Relaxed surfaces of ScHfZrN3 (Imm2)

Miller indices refer to the conventional cell with roughly a = 3.2 Å, b = 4.5 Å, c = 9.6 Å. A slab's termination, or an adsorbate's site, needn't be the most stable one. Unless it was free, the lattice is the bulk crystal's, which may come from another functional.

A (103) slab (5 Hf, 15 N, 5 Sc and 5 Zr atoms), relaxed in r2SCAN with the first 6 atoms held:
30
Lattice="4.5266 0 0 -2.2633 6.8063 0 0 0 24.1296" pbc="T T F"
N 2.263 2.284 12.037
N 0 0.07 12.092
Hf 2.263 0.064 12.087
Sc 0 2.316 12.069
N 0 4.597 12.082
Zr 2.263 4.571 12.056
N 2.263 2.324 7.534
N 0 4.565 7.537
N -2.263 6.806 7.465
Sc 2.263 0.023 7.599
Zr 0 2.268 7.635
Hf 2.263 4.6 7.657
Zr 0 0.031 9.799
N 2.263 0.049 9.802
N 0 2.341 9.809
Hf 2.263 2.299 9.816
N 2.263 4.532 9.752
Sc 0 4.591 9.837
Sc 0 0.048 14.309
N 2.263 0.017 14.318
Zr 2.263 2.3 14.336
Hf 0 4.615 14.331
N 0 2.337 14.371
N 2.263 4.612 14.371
Zr 2.263 0.069 16.489
Hf 0 2.336 16.501
Sc 2.263 4.587 16.539
N 0 0.094 16.617
N 0 4.559 16.584
N 2.263 2.341 16.677

A (010) slab (5 Hf, 15 N, 5 Sc and 5 Zr atoms), relaxed in r2SCAN:
30
Lattice="3.2017 0 0 0 9.646 0 0 0 24.0532" pbc="T T F"
Sc 0 0.007 7.546
N 1.601 1.594 7.504
N 1.601 4.875 7.464
N 1.601 7.99 7.489
Zr 0 3.224 7.594
Hf 0 6.421 7.634
N 0 0.05 9.737
N 0 3.199 9.737
N 0 6.402 9.745
Hf 1.601 1.582 9.778
Sc 1.601 4.809 9.781
Zr 1.601 8.075 9.793
Sc 0 0.005 12.027
N 1.601 1.571 12.027
Zr 0 3.233 12.027
N 1.601 4.878 12.027
Hf 0 6.41 12.027
N 1.601 8.025 12.027
N 0 0.05 14.316
Hf 1.601 1.582 14.275
N 0 3.199 14.317
Sc 1.601 4.809 14.272
N 0 6.402 14.308
Zr 1.601 8.075 14.26
Hf 0 6.421 16.42
Sc 0 0.007 16.507
N 1.601 1.594 16.549
Zr 0 3.224 16.459
N 1.601 4.875 16.589
N 1.601 7.99 16.564

A (105) slab (7 Hf, 21 N, 7 Sc and 7 Zr atoms), relaxed in r2SCAN with the first 14 atoms held:
42
Lattice="4.5266 0 0 -2.2633 9.345 0 0 0 26.0319" pbc="T T F"
Hf 2.263 0.047 11.392
N 0 0.051 11.399
Sc 0 2.235 11.922
N 2.263 2.212 11.884
N 0 4.445 12.489
Zr 2.263 4.426 12.457
Hf 0 6.649 13.045
N 2.263 6.653 13.051
N 0 8.814 13.536
Sc 2.263 8.838 13.575
N 0 1.703 14.141
Zr 2.263 1.684 14.11
Hf 0 3.907 14.697
N 2.263 3.911 14.704
N 2.263 3.502 7.539
Zr 0 3.476 7.63
N 0 5.513 8.12
Hf 2.263 5.556 8.243
N 2.263 7.715 8.542
Sc 0 7.701 8.713
Zr 0 0.449 9.202
N 2.263 0.52 9.211
Hf 2.263 2.691 9.612
N 0 2.796 9.69
N 2.263 4.935 10.233
Sc 0 4.967 10.333
Zr 2.263 7.173 10.839
N 0 7.188 10.854
N 0 6.062 15.186
Sc 2.263 6.098 15.177
Zr 0 8.293 15.761
N 2.263 8.318 15.801
Hf 0 1.25 16.481
N 2.263 1.199 16.451
N 0 3.374 16.837
Sc 2.263 3.448 16.801
Zr 0 5.589 17.301
N 2.263 5.551 17.439
Hf 2.263 7.717 17.835
N 0 7.709 18.04
N 0 0.413 18.46
Sc 2.263 0.374 18.462
